Relaxed point defects in ZnTiN2 (Pmc21)

Each is one defect in a periodic cell, named by the atoms that it adds and removes. Nearby atoms may have rearranged, and its site needn't be the most stable one. Unless it was free, the lattice is the bulk crystal's, which may come from another functional.

Ti in place of one N atom (N47Ti25Zn24, charge +4, atomic moments summing to 0.9 μB), loosely relaxed in r2SCAN+rVV10:
96
Lattice="0 0 -10.2236 9.8521 0 -5.1118 0 -11.3484 0" pbc="T T T"
N 6.596 -4.846 -13.427
N 8.304 -1.891 -13.388
N 6.642 -10.338 -13.326
N 8.248 -7.581 -13.285
Ti 8.292 -9.549 -12.764
Ti 6.6 -6.633 -12.792
Zn 4.957 -3.778 -12.787
Zn 8.222 -3.769 -12.799
Zn 6.635 -0.958 -12.747
N 5.146 -9.302 -10.983
N 8.271 -9.488 -10.928
N 6.598 -6.477 -10.882
N 1.643 -9.64 -10.764
N 3.277 -6.532 -10.838
N 1.641 -3.87 -10.82
N 4.885 -3.778 -10.719
N 8.197 -3.792 -10.728
N 6.508 -1.037 -10.71
N 3.164 -0.946 -10.687
Zn 3.664 -10.266 -10.413
Zn 8.219 -7.61 -10.305
Zn 6.641 -10.411 -10.24
Zn 1.64 -7.653 -10.239
Zn 4.971 -7.508 -10.222
Ti 0.011 -4.736 -10.201
Ti 3.274 -4.733 -10.201
Ti 6.553 -4.703 -10.225
Ti 9.83 -4.732 -10.244
Ti 8.166 -1.862 -10.158
Ti 4.865 -1.85 -10.125
Ti 1.645 -11.269 -9.514
N 0.145 -10.482 -8.298
N 3.143 -10.479 -8.297
N 9.787 -4.893 -8.329
N 0.065 -4.785 -8.284
N 3.216 -4.785 -8.284
N 6.54 -4.847 -8.313
N 4.832 -1.892 -8.28
N 8.137 -1.92 -8.308
N 6.495 -10.342 -8.216
N 9.843 -10.293 -8.152
N 1.641 -7.553 -8.181
N 4.887 -7.583 -8.174
N 8.18 -7.537 -8.233
Zn 9.682 -0.871 -7.78
Ti 4.847 -9.551 -7.652
Ti 8.123 -9.458 -7.715
Ti 9.823 -6.665 -7.65
Ti 0.018 -6.597 -7.674
Ti 3.265 -6.598 -7.677
Ti 6.535 -6.635 -7.68
Zn 4.913 -3.771 -7.687
Zn 8.181 -3.777 -7.674
Zn 1.64 -3.504 -7.708
Zn 6.5 -0.964 -7.629
Ti 1.642 -9.423 -7.522
Zn 0.158 -1.166 -7.534
Zn 3.124 -1.172 -7.533
N 7.99 -9.305 -5.871
N 4.871 -9.486 -5.815
N 0.014 -6.515 -5.769
N 3.27 -6.513 -5.772
N 6.535 -6.479 -5.77
N 1.645 -9.444 -5.694
N 4.94 -3.791 -5.615
N 8.254 -3.777 -5.606
N 6.629 -1.036 -5.591
N 1.642 -3.775 -5.548
N 0.032 -1.045 -5.52
N 3.258 -1.043 -5.52
Zn 9.475 -10.264 -5.303
Zn 4.913 -7.61 -5.191
Zn 0.025 -10.401 -5.093
Zn 3.267 -10.401 -5.093
Zn 6.492 -10.411 -5.124
Zn 1.642 -7.576 -5.098
Zn 8.162 -7.511 -5.108
Ti 3.306 -4.732 -5.133
Ti 6.584 -4.704 -5.115
Ti 1.645 -1.879 -4.961
Ti 4.971 -1.864 -5.039
Ti 8.275 -1.851 -5.01
N 3.347 -4.892 -3.217
N 4.995 -1.92 -3.19
N 4.954 -7.534 -3.118
N 3.296 -10.293 -3.038
N 1.642 -7.583 -3.008
N 1.642 -1.935 -2.963
Zn 1.64 -4.001 -2.742
Zn 3.453 -0.869 -2.657
Ti 5.013 -9.454 -2.603
Ti 1.643 -9.514 -2.48
Ti 3.311 -6.663 -2.537
Ti 1.641 -1.982 -1.013
N 0.002 -6.536 -0.617
N 0.12 -0.94 -0.466

Ti in place of one N atom (N47Ti25Zn24, charge +6, atomic moments summing to 0.9 μB), loosely relaxed in r2SCAN+rVV10:
96
Lattice="0 0 -10.2236 9.8521 0 -5.1118 0 -11.3484 0" pbc="T T T"
N 6.585 -4.841 -13.425
N 8.23 -1.924 -13.408
N 6.651 -10.35 -13.339
N 8.224 -7.571 -13.306
Ti 8.271 -9.505 -12.787
Ti 6.582 -6.624 -12.795
Ti 9.838 -6.63 -12.78
Zn 4.956 -3.784 -12.783
Zn 8.199 -3.779 -12.776
Zn 6.572 -0.955 -12.745
Zn 9.545 -0.822 -12.572
N 5.172 -9.301 -11.003
N 8.283 -9.493 -10.947
N 6.599 -6.48 -10.885
N 1.644 -9.627 -10.778
N 3.276 -6.546 -10.85
N 1.64 -3.862 -10.797
N 4.882 -3.785 -10.723
N 8.198 -3.795 -10.718
N 6.515 -1.047 -10.712
N 3.142 -0.957 -10.616
Zn 3.698 -10.324 -10.538
Zn 6.654 -10.415 -10.251
Zn 8.213 -7.615 -10.31
Zn 1.642 -7.644 -10.224
Zn 4.973 -7.513 -10.239
Ti 3.281 -4.749 -10.224
Ti 6.549 -4.713 -10.226
Ti 9.814 -4.732 -10.209
Ti 4.874 -1.867 -10.139
Ti 8.163 -1.882 -10.146
Ti 1.641 -11.144 -9.561
N 0.154 -10.43 -8.297
N 3.138 -10.42 -8.303
N 9.8 -4.882 -8.309
N 0.003 -4.823 -8.301
N 3.283 -4.824 -8.3
N 6.55 -4.84 -8.315
N 4.904 -1.923 -8.296
N 8.166 -1.929 -8.304
N 6.488 -10.348 -8.233
N 4.91 -7.571 -8.193
N 1.641 -7.544 -8.165
N 8.186 -7.535 -8.247
N 9.835 -10.304 -8.121
Zn 9.705 -0.883 -7.809
Ti 4.869 -9.505 -7.672
Ti 8.106 -9.447 -7.734
Ti 9.824 -6.671 -7.656
Ti 3.297 -6.63 -7.666
Ti 6.551 -6.623 -7.684
Zn 4.939 -3.778 -7.664
Zn 8.178 -3.784 -7.668
Zn 6.559 -0.955 -7.635
Ti 1.643 -9.399 -7.466
Zn 1.643 -4.102 -7.53
Zn 3.588 -0.817 -7.465
N 7.964 -9.301 -5.891
N 4.865 -9.498 -5.831
N 0.011 -6.501 -5.763
N 3.275 -6.504 -5.762
N 6.536 -6.478 -5.775
N 1.647 -9.44 -5.639
N 1.642 -3.756 -5.584
N 4.938 -3.794 -5.605
N 8.254 -3.785 -5.61
N 0.045 -1.052 -5.555
N 3.237 -1.052 -5.557
N 6.618 -1.049 -5.601
Zn 9.441 -10.324 -5.446
Zn 4.93 -7.618 -5.196
Zn 0.022 -10.384 -5.058
Zn 3.274 -10.384 -5.057
Zn 6.489 -10.418 -5.132
Zn 1.639 -7.555 -5.091
Zn 8.158 -7.515 -5.127
Ti 3.323 -4.734 -5.099
Ti 6.586 -4.712 -5.112
Ti 1.641 -1.874 -4.953
Ti 4.97 -1.881 -5.032
Ti 8.261 -1.867 -5.029
N 3.336 -4.884 -3.199
N 4.963 -1.926 -3.19
N 4.948 -7.536 -3.133
N 3.301 -10.303 -3.009
N 1.642 -7.586 -3.012
N 1.641 -1.925 -2.959
Zn 1.643 -3.997 -2.699
Zn 3.427 -0.88 -2.687
Ti 5.03 -9.45 -2.621
Ti 1.642 -9.504 -2.515
Ti 3.311 -6.672 -2.543
Ti 1.641 -1.977 -1
N 0.005 -6.551 -0.626
N 0.139 -0.95 -0.397
Ti 0.001 -4.753 -0.001

Ti in place of one Zn atom (N96Ti49Zn47, charge +2), relaxed in r2SCAN+rVV10:
192
Lattice="-9.8521 0 -10.2236 -9.8521 0 10.2236 -9.8521 11.3484 0" pbc="T T T"
N -9.853 1.021 -8.377
N -18.051 9.453 -8.38
N -16.42 6.509 -8.339
N -14.781 3.805 -8.204
N -11.499 3.796 -8.218
Ti -11.512 1.853 -7.66
Ti -13.14 4.721 -7.693
Zn -18.057 7.602 -7.724
Zn -14.78 7.607 -7.722
Zn -19.703 10.37 -7.702
N -14.779 1.899 -5.784
N -11.487 1.893 -5.824
N -8.217 1.893 -5.828
N -13.134 4.84 -5.781
N -9.853 4.834 -5.786
N -16.418 4.851 -5.776
N -14.778 7.547 -5.653
N -18.061 7.555 -5.66
N -22.988 10.337 -5.656
N -19.704 10.346 -5.69
N -16.421 10.339 -5.655
Zn -14.775 3.749 -5.164
Zn -11.497 3.741 -5.166
Zn -13.133 0.954 -5.127
Zn -9.85 0.95 -5.128
Zn -6.574 0.958 -5.127
Ti -19.704 6.647 -5.139
Ti -16.421 6.64 -5.137
Ti -13.138 6.628 -5.14
Ti -21.344 9.512 -5.093
Ti -18.064 9.512 -5.092
Ti -14.78 9.504 -5.085
N -19.704 6.516 -3.223
N -16.421 6.51 -3.221
N -13.141 6.5 -3.225
N -9.851 6.493 -3.229
N -11.499 9.437 -3.23
N -24.625 9.453 -3.237
N -21.342 9.457 -3.245
N -18.066 9.458 -3.245
N -14.783 9.454 -3.236
N -16.441 1.011 -3.093
N -13.141 1.018 -3.095
N -9.853 1.021 -3.107
N -6.564 1.021 -3.096
N -18.063 3.805 -3.093
N -14.78 3.8 -3.094
N -11.496 3.799 -3.101
N -8.21 3.798 -3.101
Ti -18.051 1.864 -2.59
Ti -19.705 4.734 -2.593
Ti -16.414 4.726 -2.588
Ti -13.135 4.714 -2.583
Ti -9.853 4.708 -2.582
Zn -21.346 7.615 -2.605
Zn -18.059 7.613 -2.606
Zn -14.78 7.607 -2.61
Zn -11.492 7.581 -2.618
Zn -22.981 10.391 -2.569
Zn -19.705 10.4 -2.569
Zn -16.426 10.396 -2.569
Zn -13.139 10.378 -2.577
Ti -14.778 1.846 -2.535
Ti -11.495 1.846 -2.524
Ti -8.211 1.846 -2.524
Ti -4.926 1.847 -2.535
N -18.115 1.875 -0.664
N -14.791 1.901 -0.685
N -11.495 1.9 -0.676
N -8.209 1.901 -0.676
N -4.913 1.901 -0.685
N -22.986 4.836 -0.67
N -19.707 4.836 -0.677
N -16.422 4.836 -0.671
N -13.135 4.843 -0.667
N -9.853 4.839 -0.666
N -6.569 4.84 -0.666
N -24.631 7.543 -0.54
N -21.347 7.543 -0.538
N -18.062 7.542 -0.539
N -14.779 7.544 -0.54
N -11.489 7.548 -0.546
N -8.215 7.549 -0.547
N -26.276 10.331 -0.543
N -22.987 10.337 -0.536
N -19.704 10.337 -0.538
N -16.423 10.339 -0.536
N -13.133 10.332 -0.54
N -9.852 10.426 -0.55
Ti -19.705 0.964 -0.1
Zn -18.058 3.782 -0.051
Zn -16.391 0.937 -0.001
Zn -3.313 0.939 0.002
Zn -13.137 0.958 -0.012
Zn -9.85 0.956 -0.008
Zn -6.569 0.962 -0.01
Zn -14.77 3.748 -0.049
Zn -11.495 3.745 -0.045
Zn -8.214 3.745 -0.043
Zn -4.93 3.747 -0.048
Zn -21.356 3.777 -0.05
Ti -22.99 6.631 -0.028
Ti -19.704 6.634 -0.031
Ti -16.419 6.631 -0.03
Ti -13.136 6.629 -0.03
Ti -9.852 6.622 -0.027
Ti -6.569 6.627 -0.03
Ti -27.895 9.493 0.007
Ti -24.62 9.499 0.025
Ti -21.343 9.503 0.03
Ti -18.066 9.503 0.03
Ti -14.79 9.5 0.025
Ti -11.514 9.493 0.005
N -11.503 9.453 1.843
N -22.989 6.504 1.886
N -19.703 6.497 1.884
N -16.419 6.503 1.885
N -13.135 6.511 1.884
N -9.851 6.511 1.887
N -21.343 9.447 1.879
N -18.066 9.448 1.879
N -24.628 9.454 1.871
N -14.781 9.454 1.872
N -16.42 1.023 2.014
N -13.134 1.019 2.024
N -9.852 1.019 2.031
N -6.571 1.022 2.025
N -3.284 1.022 2.016
N -18.058 3.797 2.005
N -14.774 3.805 2.019
N -11.494 3.807 2.025
N -8.212 3.807 2.027
Ti -19.705 4.715 2.53
Ti -16.416 4.72 2.531
Ti -13.136 4.726 2.53
Ti -9.853 4.725 2.531
Ti -6.568 4.724 2.531
Zn -21.343 7.601 2.504
Zn -18.061 7.6 2.503
Zn -14.782 7.607 2.502
Zn -11.494 7.604 2.499
Zn -26.263 10.391 2.547
Zn -22.981 10.389 2.541
Zn -19.706 10.392 2.543
Zn -16.426 10.393 2.539
Zn -13.142 10.387 2.546
Ti -18.045 1.853 2.559
Ti -14.767 1.853 2.59
Ti -11.493 1.852 2.594
Ti -8.213 1.852 2.596
Ti -4.936 1.853 2.592
N -14.778 1.9 4.438
N -16.422 4.838 4.443
N -13.138 4.853 4.447
N -9.854 4.857 4.449
N -11.49 1.904 4.452
N -8.217 1.906 4.454
N -21.345 7.541 4.574
N -18.063 7.54 4.572
N -14.78 7.547 4.57
N -11.495 7.556 4.564
N -22.986 10.332 4.575
N -19.705 10.337 4.587
N -16.423 10.334 4.574
Zn -11.497 3.764 5.044
Zn -8.213 3.767 5.044
Zn -13.137 0.949 5.08
Zn -9.852 0.951 5.077
Zn -6.571 0.952 5.082
Zn -18.065 3.74 5.058
Zn -14.774 3.749 5.059
Ti -19.704 6.623 5.08
Ti -16.419 6.627 5.083
Ti -13.136 6.641 5.087
Ti -21.349 9.496 5.137
Ti -18.06 9.495 5.136
Ti -14.778 9.503 5.137
N -16.417 6.499 6.999
N -13.135 6.511 7.003
N -18.059 9.438 6.992
N -13.116 1.011 7.129
N -14.776 3.801 7.13
N -11.495 3.805 7.13
N -9.852 1.019 7.172
Ti -11.507 1.863 7.631
Ti -16.422 4.713 7.642
Ti -13.142 4.727 7.636
Zn -18.061 7.584 7.605
Zn -14.782 7.606 7.613
Zn -19.705 10.359 7.594
Zn -16.416 10.377 7.643
N -11.442 1.873 9.557

Zn in place of one Ti atom (N96Ti47Zn49, charge -2), loosely relaxed in r2SCAN+rVV10:
192
Lattice="-9.8521 0 -10.2236 -9.8521 0 10.2236 -9.8521 11.3484 0" pbc="T T T"
N -18.062 9.451 -8.35
N -16.421 6.506 -8.333
N -9.851 1.025 -8.207
N -14.785 3.804 -8.203
N -11.517 3.808 -8.201
Ti -13.137 4.727 -7.687
Zn -18.06 7.603 -7.716
Zn -14.774 7.604 -7.716
Zn -19.704 10.403 -7.686
Ti -11.496 1.859 -7.646
N -14.776 1.904 -5.787
N -11.497 1.895 -5.793
N -8.207 1.898 -5.792
N -16.422 4.842 -5.78
N -13.137 4.846 -5.762
N -9.853 4.819 -5.711
N -18.059 7.547 -5.656
N -19.703 10.335 -5.655
N -14.787 7.55 -5.644
N -22.991 10.337 -5.648
N -16.417 10.34 -5.647
Zn -11.502 3.739 -5.156
Zn -14.777 3.75 -5.156
Zn -13.136 0.955 -5.12
Zn -9.85 0.954 -5.13
Zn -6.569 0.959 -5.119
Ti -19.704 6.636 -5.124
Ti -16.425 6.631 -5.129
Ti -13.146 6.633 -5.127
Ti -21.346 9.502 -5.088
Ti -18.061 9.502 -5.086
Ti -14.78 9.504 -5.079
N -19.707 6.53 -3.237
N -16.426 6.505 -3.226
N -13.142 6.506 -3.207
N -9.851 6.511 -3.236
N -24.629 9.448 -3.23
N -21.351 9.449 -3.247
N -14.78 9.448 -3.23
N -18.059 9.451 -3.245
N -11.494 9.453 -3.227
N -16.412 1.015 -3.088
N -13.133 1.011 -3.087
N -9.852 1.013 -3.093
N -6.57 1.012 -3.086
N -18.046 3.793 -3.092
N -14.773 3.801 -3.089
N -11.5 3.8 -3.084
N -8.206 3.799 -3.082
Ti -16.424 4.716 -2.569
Ti -13.139 4.718 -2.576
Ti -9.853 4.727 -2.605
Zn -21.329 7.606 -2.552
Zn -18.088 7.606 -2.551
Zn -14.795 7.6 -2.597
Zn -11.49 7.602 -2.611
Zn -22.983 10.384 -2.555
Zn -19.707 10.382 -2.566
Zn -16.424 10.387 -2.553
Zn -13.138 10.391 -2.563
Ti -14.773 1.849 -2.521
Ti -11.493 1.846 -2.523
Ti -8.211 1.845 -2.522
Ti -4.928 1.848 -2.522
Ti -18.056 1.851 -2.518
Ti -19.704 4.725 -2.533
N -18.051 1.892 -0.672
N -14.77 1.902 -0.672
N -11.491 1.899 -0.674
N -8.216 1.899 -0.673
N -4.932 1.902 -0.673
N -22.985 4.84 -0.668
N -19.704 4.786 -0.699
N -16.424 4.84 -0.667
N -13.139 4.843 -0.66
N -9.854 4.847 -0.681
N -6.567 4.841 -0.66
N -24.643 7.549 -0.532
N -14.767 7.549 -0.534
N -11.491 7.545 -0.54
N -8.212 7.545 -0.54
N -21.412 7.577 -0.529
N -17.998 7.578 -0.528
N -26.272 10.337 -0.532
N -22.992 10.338 -0.527
N -19.704 10.318 -0.542
N -16.415 10.341 -0.525
N -13.135 10.334 -0.534
N -9.851 10.335 -0.538
Zn -11.495 3.749 -0.053
Zn -8.215 3.748 -0.052
Zn -21.311 3.765 -0.067
Zn -18.1 3.766 -0.064
Zn -13.132 0.947 -0.006
Zn -9.854 0.929 -0.017
Zn -19.701 0.962 -0.017
Zn -16.415 0.96 -0.006
Zn -6.573 0.953 -0.006
Zn -3.29 0.956 -0.008
Zn -14.795 3.753 -0.047
Zn -4.907 3.753 -0.05
Ti -22.969 6.642 -0.016
Ti -16.441 6.642 -0.016
Ti -13.139 6.635 -0.025
Ti -9.851 6.631 -0.03
Ti -6.566 6.632 -0.024
Ti -27.912 9.502 0.025
Ti -24.628 9.5 0.031
Ti -21.346 9.477 0.042
Ti -18.062 9.479 0.043
Ti -14.781 9.5 0.031
Ti -11.494 9.502 0.023
Zn -19.705 6.631 0.055
N -22.993 6.509 1.914
N -16.419 6.508 1.914
N -13.135 6.509 1.891
N -9.851 6.507 1.883
N -21.352 9.444 1.902
N -18.057 9.446 1.903
N -24.634 9.452 1.883
N -14.775 9.451 1.883
N -11.491 9.45 1.872
N -16.416 1.017 2.025
N -13.136 1.014 2.027
N -9.852 1.014 2.02
N -6.566 1.016 2.026
N -3.286 1.014 2.024
N -18.04 3.809 2.023
N -14.769 3.805 2.022
N -11.492 3.805 2.014
N -8.212 3.805 2.015
N -19.705 6.491 2.094
Ti -16.419 4.727 2.538
Ti -13.134 4.721 2.531
Ti -9.852 4.72 2.535
Ti -6.569 4.718 2.532
Zn -21.328 7.592 2.516
Zn -18.084 7.594 2.517
Zn -14.788 7.603 2.507
Zn -11.491 7.604 2.507
Zn -26.273 10.396 2.547
Zn -22.986 10.386 2.55
Zn -19.706 10.383 2.542
Zn -13.133 10.392 2.545
Ti -11.493 1.849 2.583
Ti -8.21 1.848 2.582
Ti -18.059 1.861 2.578
Ti -14.776 1.852 2.586
Ti -4.925 1.852 2.586
Ti -19.705 4.727 2.566
Zn -16.421 10.389 2.55
N -14.779 1.904 4.437
N -11.494 1.901 4.431
N -8.209 1.902 4.43
N -13.133 4.844 4.443
N -9.853 4.84 4.441
N -16.419 4.844 4.463
N -14.772 7.55 4.579
N -11.497 7.548 4.568
N -21.368 7.553 4.613
N -18.041 7.553 4.614
N -22.993 10.341 4.585
N -19.703 10.334 4.583
N -16.416 10.343 4.586
Ti -19.705 6.627 5.048
Zn -13.137 0.961 5.105
Zn -9.849 0.957 5.101
Zn -6.568 0.965 5.106
Zn -18.059 3.74 5.07
Zn -11.491 3.748 5.077
Zn -8.215 3.748 5.079
Zn -14.773 3.751 5.067
Ti -16.411 6.631 5.097
Ti -13.132 6.633 5.094
Ti -21.35 9.506 5.146
Ti -18.057 9.505 5.146
Ti -14.777 9.504 5.144
N -16.414 6.503 7.017
N -13.135 6.505 6.997
N -18.06 9.454 6.997
N -13.143 1.012 7.136
N -9.851 1.023 7.132
N -14.782 3.8 7.134
N -11.51 3.793 7.131
Ti -16.417 4.715 7.648
Zn -18.062 7.601 7.612
Zn -14.766 7.601 7.629
Ti -11.499 1.849 7.705
Ti -13.132 4.716 7.654
Zn -19.705 10.403 7.652
Zn -16.416 10.396 7.662
N -11.504 1.889 9.551
